Relaxed surfaces of Hf7TeO16 (P21)

Miller indices refer to the conventional cell with roughly a = 5.2 Å, b = 5.2 Å, c = 21.6 Å, beta = 98.2°. A slab's termination, or an adsorbate's site, needn't be the most stable one. Unless it was free, the lattice is the bulk crystal's, which may come from another functional.

A (100) slab (42 Hf, 96 O and 6 Te atoms), relaxed in r2SCAN:
144
Lattice="5.1655 0 0 0 21.5959 0 0 0 30.3399" pbc="T T F"
O 0.337 12.013 7.092
O 1.482 14.667 7.649
Te 1.688 10.854 7.661
O 1.436 17.441 7.849
O 1.617 1.295 8.031
O 1.057 20.181 7.957
O 0.966 3.991 8.091
O 0.6 9.428 8.086
O 1.689 6.702 8.156
Hf 0.297 13.428 8.655
Hf 2.274 15.974 8.87
Hf 0.37 18.625 8.975
Hf 2.239 21.294 9.033
Hf 0.38 2.369 9.088
Hf 2.244 5.04 9.121
Hf 0.363 7.669 9.24
O 1.787 11.979 9.231
O 3.954 14.707 9.415
O 3.905 17.324 9.649
O 3.849 19.984 9.743
O 3.948 1.057 9.816
O 4.381 12.138 9.83
O 3.825 3.724 9.882
O 3.98 6.378 9.943
O 3.877 8.982 10.037
O 1.367 14.469 10.214
O 1.269 17.141 10.359
O 1.343 19.791 10.437
O 1.28 0.842 10.496
O 1.33 3.482 10.548
O 1.307 6.092 10.6
O 1.294 8.641 10.653
Hf 2.919 13.042 10.832
Hf 4.946 15.809 11.083
Hf 2.855 18.496 11.17
Hf 4.928 21.164 11.236
Hf 2.853 2.231 11.293
Te 4.8 10.207 11.25
Hf 4.926 4.893 11.359
Hf 2.833 7.592 11.404
O 3.155 11.147 11.791
O 4.215 14.07 12.014
O 3.522 16.755 12.159
O 4.29 19.416 12.24
O 3.492 0.484 12.306
O 4.273 3.166 12.379
O 3.548 5.89 12.453
O 4.22 8.72 12.5
O 1.586 12.848 12.559
O 0.941 15.725 12.78
O 1.716 18.437 12.901
O 1.717 2.179 13.035
O 0.893 21.114 12.976
O 0.918 4.845 13.091
O 1.718 7.568 13.181
O 0.613 10.403 13.382
Te 2.211 11.431 13.775
Hf 0.184 14.032 13.814
Hf 2.374 16.689 13.905
Hf 2.366 0.425 14.044
Hf 0.247 19.353 13.983
Hf 0.254 3.094 14.108
Hf 2.378 5.772 14.162
Hf 0.231 8.459 14.297
O 3.856 12.918 14.572
O 3.887 15.454 14.723
O 3.921 18.07 14.808
O 3.931 1.792 14.938
O 3.855 20.723 14.874
O 3.85 4.458 15.01
O 1.298 12.694 15.017
O 3.941 7.101 15.089
O 3.881 9.637 15.323
O 1.359 15.229 15.251
O 1.267 17.873 15.329
O 1.348 20.539 15.402
O 1.273 1.608 15.466
O 1.338 4.261 15.532
O 1.304 6.876 15.617
O 1.274 9.412 15.768
Hf 2.814 13.871 16.043
Hf 4.96 16.558 16.178
Hf 2.836 19.236 16.232
Hf 4.949 0.31 16.296
Hf 2.83 2.977 16.357
Hf 4.956 5.642 16.435
Hf 2.767 8.299 16.526
Te 4.793 10.9 16.565
O 3.196 11.927 16.958
O 4.3 14.762 17.159
O 3.5 17.485 17.249
O 4.299 20.151 17.305
O 3.476 1.217 17.364
O 4.299 3.893 17.439
O 3.524 6.605 17.56
O 4.168 9.482 17.781
O 1.637 13.61 17.84
O 0.965 16.44 17.887
O 0.909 0.25 18.034
O 1.69 19.164 17.961
O 1.707 2.915 18.1
O 0.939 5.576 18.181
O 1.633 8.26 18.326
O 0.573 11.184 18.549
Hf 0.25 14.738 18.936
Hf 2.343 17.438 18.981
Hf 0.271 20.099 19.047
Hf 2.345 1.167 19.104
Te 2.217 12.124 19.089
Hf 0.273 3.835 19.17
Hf 2.363 6.521 19.257
Hf 0.337 9.288 19.508
O 3.877 13.689 19.687
O 3.89 16.238 19.74
O 3.913 18.849 19.791
O 3.863 21.488 19.844
O 3.926 2.54 19.903
O 3.852 5.189 19.981
O 3.95 7.862 20.126
O 1.295 13.348 20.302
O 1.397 15.952 20.396
O 1.798 10.192 20.51
O 1.243 18.606 20.458
O 1.365 21.274 20.524
O 1.266 2.346 20.597
O 1.322 5.007 20.691
O 1.372 7.624 20.925
O 4.37 10.351 21.108
Hf 2.946 14.661 21.1
Hf 4.827 17.29 21.219
Hf 4.821 1.036 21.306
Hf 2.963 19.961 21.252
Hf 2.953 3.705 21.365
Hf 4.857 6.356 21.47
Hf 2.88 8.903 21.685
O 4.272 15.628 22.184
O 3.549 18.34 22.249
O 3.183 12.902 22.254
O 4.2 21.035 22.309
O 3.64 2.149 22.383
O 4.018 4.889 22.491
O 4.065 7.663 22.691
Te 4.27 11.476 22.679
O 2.919 10.318 23.248

A (21-3) slab (70 Hf, 160 O and 10 Te atoms), relaxed in r2SCAN with the first 96 atoms held:
240
Lattice="11.552 0 0 -3.6794 21.7836 0 0 0 27.2888" pbc="T T F"
O 6.174 15.442 11.438
Hf 6.464 0.391 11.541
O 7.428 2.289 11.546
O -0.46 6.91 11.488
Hf 4.913 19.503 11.498
O 5.748 6.123 11.641
O 2.122 1.414 11.746
Hf 6.815 7.961 11.656
O -1.921 16.05 11.721
Te 4.746 10.575 11.76
O 1.166 20.811 11.88
Hf 3.559 3.137 11.959
Hf 1.428 5.819 12.004
O 2.37 7.753 11.954
O 0.176 14.543 12.036
O 4.632 21.52 12.116
O 8.611 6.788 12.215
O 3.594 15.329 12.214
O -0.176 4.435 12.335
Hf 10.056 8.551 12.336
O 6.484 13.073 12.368
O 6.683 20.006 12.438
O 3.268 5.161 12.587
O 1.318 11.833 12.567
Hf 2.055 13.936 12.631
Hf -0.13 16.597 12.599
O -1.41 20.72 12.678
O 6.293 9.706 12.755
O -1.565 10.732 12.795
Te 8.251 11.827 12.771
O 1.323 18.338 12.805
O 5.338 3.651 12.882
O -2.247 13.479 12.984
O 7.549 17.451 13.015
Hf -3.024 19.353 13.019
Hf 10.081 0.241 13.055
O 8.802 4.34 13.137
O 3.912 12.965 13.148
O 0.337 9.246 13.194
O -0.035 1.961 13.272
Hf 5.356 14.521 13.281
Hf 3.192 17.207 13.35
O 4.171 19.087 13.362
O 6.218 1.089 13.469
Hf 7.182 2.987 13.476
Hf 5.049 5.653 13.516
O 3.811 9.589 13.49
O -1.139 18.233 13.551
O 1.555 15.887 13.706
Hf 1.844 0.835 13.809
O 2.808 2.734 13.814
O 6.472 7.355 13.757
Hf 0.293 19.947 13.767
O 1.129 6.568 13.909
Hf 2.196 8.406 13.924
O 9.054 1.858 14.014
Te 0.127 11.019 14.029
O 5.012 16.495 13.989
O -3.453 21.256 14.148
Hf 10.491 3.582 14.228
O 9.303 8.197 14.222
Hf 8.361 6.264 14.272
O 7.109 14.988 14.305
O 3.692 0.181 14.384
O 3.992 7.233 14.483
O -1.025 15.774 14.482
O 6.756 4.879 14.604
Hf 5.436 8.996 14.604
O 1.865 13.518 14.636
O 2.064 20.451 14.707
O 8.25 12.278 14.835
O 10.2 5.606 14.855
Hf 8.988 14.381 14.899
Hf 6.802 17.042 14.867
O 5.523 21.164 14.946
O 1.673 10.15 15.023
Te 3.632 12.272 15.039
O 5.368 11.176 15.063
O 8.255 18.783 15.073
O 0.718 4.096 15.15
Hf 5.461 0.685 15.323
O 4.686 13.924 15.252
O 2.929 17.896 15.283
Hf 3.908 19.797 15.287
O 4.183 4.785 15.405
O -0.708 13.41 15.416
O 6.897 2.405 15.541
O 7.27 9.69 15.463
Hf 0.737 14.965 15.549
Hf -1.427 17.652 15.619
O -0.448 19.531 15.63
O 1.599 1.533 15.737
Hf 2.563 3.431 15.744
Hf 0.43 6.098 15.784
O -0.808 10.034 15.758
O 5.793 18.678 15.819
O -1.748 14.206 7.197
O 4.879 19.778 7.527
O 1.313 14.6 7.803
O 3.514 3.348 7.993
O -1.338 8.412 8.025
O -1.045 11.258 8.006
Hf -0.252 13.194 8.184
O -0.982 17.364 8.245
O 7.875 19.862 8.208
Hf -2.237 15.739 8.317
O 1.677 12.156 8.525
O 5.132 16.94 8.474
Hf 6.208 18.641 8.575
O 9.24 0.984 8.727
O 6.526 3.48 8.662
Hf 4.323 21.193 8.741
O 1.858 18.182 8.831
O 3.876 0.522 8.932
O 1.616 8.538 8.939
Te 9.559 9.907 8.941
Hf 2.905 13.808 8.919
Hf 0.911 16.5 8.866
O 8.03 17.342 8.935
Hf 4.872 2.247 9.045
Hf 2.962 4.757 9.202
O 4.158 6.396 9.165
Hf 11.201 0.084 9.318
O 0.487 1.821 9.272
Hf -2.065 19.055 9.257
O 6.705 0.976 9.417
O 10.432 5.788 9.361
Hf -0.088 7.478 9.427
O 4.867 14.173 9.41
O -0.711 15.035 9.373
Hf 8.125 2.689 9.733
O 6.943 7.262 9.712
O 2.675 15.621 9.652
Hf 6.16 5.524 9.784
O 5.836 20.369 9.793
O 1.66 6.263 9.945
O 8.219 14.87 9.852
O -2.259 21.041 9.875
O -0.208 19.623 10.021
Hf 3.093 8.027 10.084
O -0.401 12.713 10.119
O 4.488 4.008 10.249
Hf 4.57 16.263 10.229
O 7.92 4.684 10.337
O -0.74 9.321 10.331
O 5.792 11.56 10.265
O 3.246 20.302 10.33
Te 1.361 11.327 10.443
Hf 6.582 13.355 10.419
O 9.961 3.204 10.54
O 3.009 10.268 10.494
O 6.021 17.946 10.605
O 2.408 13.023 10.713
Hf 1.591 18.922 10.685
Hf -0.479 21.647 10.673
O 1.909 3.878 10.795
O 8.492 12.511 10.798
O 0.579 17.048 10.757
O 4.934 8.836 10.867
O 4.656 1.58 11.072
Hf 0.249 2.526 11.144
Hf 9.709 5.235 11.147
Hf -1.582 14.054 11.077
Hf 7.794 16.756 11.101
O -2.732 18.597 11.06
O 10.863 0.618 11.203
O 8.436 9.144 11.32
O 3.515 17.813 11.259
O 1.842 7.798 16.047
O 8.471 16.36 16.014
O 9.716 3.206 16.074
Hf 8.768 1.315 16.169
O 4.365 2.227 16.212
O 8.02 7.065 16.2
Hf 9.186 8.869 16.161
Te 7.013 11.495 16.247
Hf 7.171 20.378 16.163
O 0.433 16.943 16.256
O 4.687 8.64 16.463
O 2.501 15.465 16.543
O 3.441 21.682 16.495
Hf 5.819 3.98 16.62
Hf 3.733 6.735 16.63
O 10.611 0.621 16.747
O -0.722 7.582 16.666
O 5.911 16.084 16.69
O 8.741 14.011 16.86
O 2.108 5.297 16.957
Hf 0.903 9.527 17.023
O -2.595 20.92 16.962
O 0.847 21.574 17.021
O 3.615 12.711 17.104
Hf 2.239 17.515 17.108
O 5.546 5.998 17.266
O 8.603 10.636 17.316
O 0.651 11.632 17.27
Te -0.803 12.842 17.335
O 7.608 4.584 17.391
Hf 4.218 14.812 17.37
O 3.644 19.221 17.369
O -0.479 5.205 17.488
O 0.263 14.362 17.546
O -1.647 18.334 17.519
Hf -0.832 20.082 17.507
Hf 0.897 1.151 17.562
O 2.697 10.194 17.819
O 6.096 10.446 17.786
Hf 7.598 15.483 17.808
Hf 5.561 18.024 17.803
O 2.325 2.838 17.863
O 6.421 19.815 17.917
O 8.544 2.032 18.013
Hf 9.387 3.789 17.958
Hf 7.405 6.588 18.017
O 6.141 13.921 18.15
O 1.142 19.174 18.105
Hf 2.361 20.787 18.074
Hf 4.161 1.559 18.234
O 3.873 16.778 18.197
O 5.158 3.279 18.353
O 3.516 7.505 18.447
O 8.864 8.295 18.353
Hf 4.425 9.234 18.371
Hf 1.031 4.433 18.548
O 2.497 0.329 18.616
O -0.202 2.836 18.567
Hf -0.837 7.043 18.673
O 0.138 8.801 18.718
Te 2.909 12.15 18.848
O 7.009 17.098 18.772
Hf 7.598 9.856 18.899
O 9.045 5.778 19.029
O 6.351 8.252 19.063
O 3.673 13.948 19.165
O 5.504 0.423 19.279
O 4.32 11.13 19.584
O 0.511 5.901 19.713
O 8.084 14.466 19.66
O 7.539 11.671 19.883
Te 6.632 13.336 19.936

A (21-4) slab (70 Hf, 160 O and 10 Te atoms), relaxed in r2SCAN with the first 92 atoms held:
240
Lattice="11.552 0 0 3.253 22.3436 0 0 0 26.1118" pbc="T T F"
O 2.808 3.037 10.989
O 8.25 12.635 11.036
Hf 8.361 6.595 11.087
Hf 5.436 9.347 11.139
O 11.104 19.932 11.091
Hf 1.844 1.148 11.177
O 3.992 7.581 11.198
Te 3.632 12.65 11.239
O 9.054 2.186 11.277
Hf 10.491 3.923 11.314
O 4.686 14.315 11.284
Hf 10.125 18.061 11.27
O 1.673 10.538 11.439
O 5.368 11.563 11.375
O 5.793 19.102 11.365
Hf 7.226 20.829 11.406
O 10.844 13.821 11.499
Hf 12.289 15.381 11.473
O 6.756 5.252 11.557
O 10.2 6 11.733
O 3.479 22.17 11.653
O 3.692 0.555 11.816
O 8.487 16.783 11.758
O 7.27 10.125 11.923
O 11.944 17.417 11.978
O 0.718 4.528 12.18
O 10.744 10.497 12.182
O 8.996 21.425 12.29
O 4.183 5.239 12.363
O 2.489 15.95 12.444
O 5.907 16.75 12.541
O 12.455 22.16 12.455
Hf 11.982 6.583 12.607
Te 7.059 11.974 12.573
Hf 5.461 1.152 12.698
O 6.897 2.885 12.74
O 1.853 8.301 12.674
Hf 9.128 9.363 12.734
Hf 2.563 3.927 12.838
Hf 13.735 18.051 12.796
O 3.636 19.804 12.824
O 8.061 7.533 12.905
O 8.797 14.521 12.924
Hf 10.841 20.834 12.934
O 1.599 2.038 13.024
O 4.683 9.186 13.052
Hf 4.368 15.407 13.097
O 9.862 18.942 13.123
O 9.741 3.709 13.2
O 3.631 13.308 13.248
Hf 3.741 7.268 13.298
O 6.484 20.605 13.302
Hf 8.777 1.82 13.388
O 10.924 8.253 13.409
Hf 12.369 10.019 13.35
O 4.435 2.859 13.488
Hf 5.872 4.595 13.526
Te 10.564 13.323 13.451
O 11.618 14.988 13.495
Hf 5.505 18.734 13.481
O 8.606 11.21 13.65
O 12.3 12.235 13.586
O 12.726 19.775 13.577
Hf 14.158 21.502 13.617
O 6.225 14.493 13.71
Hf 7.669 16.054 13.685
O 2.137 5.924 13.768
O 7.159 0.499 13.864
O 5.581 6.672 13.945
O 10.625 1.228 14.027
O 3.868 17.456 13.969
O 2.65 10.798 14.134
O 7.325 18.09 14.189
O 7.651 5.2 14.391
O 6.124 11.169 14.393
O 4.377 22.098 14.501
O 11.115 5.912 14.575
O 4.583 0.489 14.667
O 9.422 16.623 14.656
Hf 7.362 7.256 14.819
Te 2.44 12.647 14.784
O 12.84 17.423 14.752
Hf 0.842 1.825 14.91
O 8.785 8.974 14.885
Hf 4.509 10.036 14.945
O 2.278 3.558 14.951
Hf 9.495 4.599 15.049
Hf 9.115 18.723 15.007
O 10.568 20.476 15.035
O 3.442 8.206 15.117
O 4.178 15.194 15.135
Hf 6.221 21.507 15.145
O 5.242 8.875 7.238
O 10.441 3.751 7.359
O 7.176 20.675 7.449
O 12.168 15.156 7.595
O 8.505 8.955 7.7
O 1.906 3.948 8.008
Te 4.76 10.419 8.141
O 10.186 20.848 8.112
O 11.097 6.899 8.218
O 3.634 15.407 8.221
O 4.61 1.457 8.32
Hf 9.891 5.285 8.414
Hf 6.858 8.036 8.413
O 12.89 18.359 8.373
Hf 11.79 2.738 8.51
O 5.817 6.355 8.513
Hf 6.633 22.216 8.494
O 10.806 1.016 8.572
O 12.776 12.214 8.636
O 6.545 13.246 8.582
Hf 11.66 16.77 8.569
Hf 8.517 19.643 8.603
O 2.36 7.749 8.663
Hf 13.582 14.138 8.689
O 7.516 17.916 8.672
O 7.409 2.331 8.772
Hf 1.528 6.037 8.9
Hf 10.03 8.694 8.915
O 4.158 19.214 8.881
Hf 6.578 0.592 9
O 2.08 1.521 9.002
O 8.539 6.808 8.975
Te 8.196 12.312 9.011
O 9.298 13.814 9.025
Hf 3.502 3.231 9.142
O 10.016 10.827 9.099
Hf 3.292 17.491 9.099
O 10.367 18.427 9.095
O 6.307 10.073 9.211
O 3.915 13.05 9.232
Hf 11.799 20.147 9.236
Hf 5.293 14.693 9.334
O 11.424 4.627 9.532
O 12.005 9.487 9.484
O 3.295 5.289 9.574
O 8.151 21.531 9.622
O 11.612 22.198 9.63
O 3.853 9.827 9.738
O 13.159 16.144 9.711
O 5.055 16.724 9.79
O 5.341 3.853 9.886
O 13.649 20.783 9.944
O 8.846 4.543 10.088
Te 11.721 11.359 10.074
O 7.135 15.331 10.173
O 5.557 21.499 10.158
Hf 5.079 5.904 10.301
O 10.56 16.09 10.251
Hf 10.136 0.519 10.378
O 6.551 7.788 10.485
Hf 2.142 8.67 10.475
Hf 6.84 17.43 10.48
O 11.586 2.289 10.589
Hf 7.191 3.215 10.553
Hf 3.909 20.13 10.647
O 1.109 6.871 10.694
O 13.444 13.884 10.697
O 8.321 19.202 10.676
O 6.246 1.339 10.819
O 9.316 8.487 10.77
Hf 8.983 14.792 10.878
O 2.936 18.257 10.912
O 8.509 2.747 15.262
O 11.661 9.797 15.265
O 5.211 19.664 15.346
O 5.103 4.405 15.402
O 6.237 8.859 15.546
Hf 11.242 16.115 15.456
O 13.388 21.306 15.5
O 11.296 3.46 15.636
Hf 10.678 7.945 15.575
O 10.468 14.015 15.623
Hf 4.151 2.523 15.682
Hf 7.735 10.695 15.67
O 7.103 15.701 15.725
O 8.038 20.374 15.72
Hf 12.413 19.426 15.775
Hf 1.203 5.221 15.864
O 3.993 11.863 15.939
Te 5.99 14.074 15.862
Hf 9.48 22.156 15.926
O 7.694 12.886 16.029
Hf 3.083 16.728 15.966
O 9.031 6.573 16.055
O 2.5 1.169 16.154
O 13.075 15.071 16.19
O 10.769 18.137 16.222
O 5.984 1.902 16.332
O 12.495 7.295 16.301
O 9.622 11.416 16.33
O 13.035 11.739 16.398
O 14.24 18.745 16.508
O 2.997 5.898 16.569
O 6.453 6.558 16.605
O 8.001 0.463 16.69
O 11.461 1.131 16.692
O 4.804 17.403 16.764
O 8.17 18.037 16.797
Hf 2.8 7.933 16.995
Hf 7.814 2.511 17.098
O 4.224 9.655 17.148
Hf 11.433 10.506 17.142
Te 9.569 13.185 17.131
O 9.264 4.237 17.242
Hf 4.773 5.156 17.224
Hf 4.539 19.439 17.196
O 10.421 8.847 17.328
O 5.958 21.167 17.299
Hf 13.035 22.06 17.319
O 3.924 3.425 17.452
O 7.08 10.205 17.491
O 10.928 15.943 17.481
Hf 6.602 16.717 17.546
Hf 6.093 8.463 17.619
Hf 2.966 11.317 17.596
O 12.205 20.33 17.551
Hf 11.091 3.002 17.721
O 12.104 4.716 17.662
Hf 7.969 5.877 17.737
O 5.859 14.852 17.665
O 8.712 21.773 17.701
Hf 1.422 0.448 17.826
Hf 7.815 19.997 17.798
O 6.725 4.301 17.919
O 1.732 9.692 17.917
O 2.829 16.137 18.044
O 3.439 21.215 18.018
O 4.424 7.236 18.101
O 11.067 12.366 18.084
Te 13.157 14.741 18.107
Hf 9.627 17.428 18.085
O 9.426 1.804 18.219
O 2.802 13.22 18.288
O 6.148 18.789 18.336
O 7.434 7.44 18.766
O 8.163 16.367 18.756
O 0.877 1.983 18.879
O 9.252 19.171 18.894
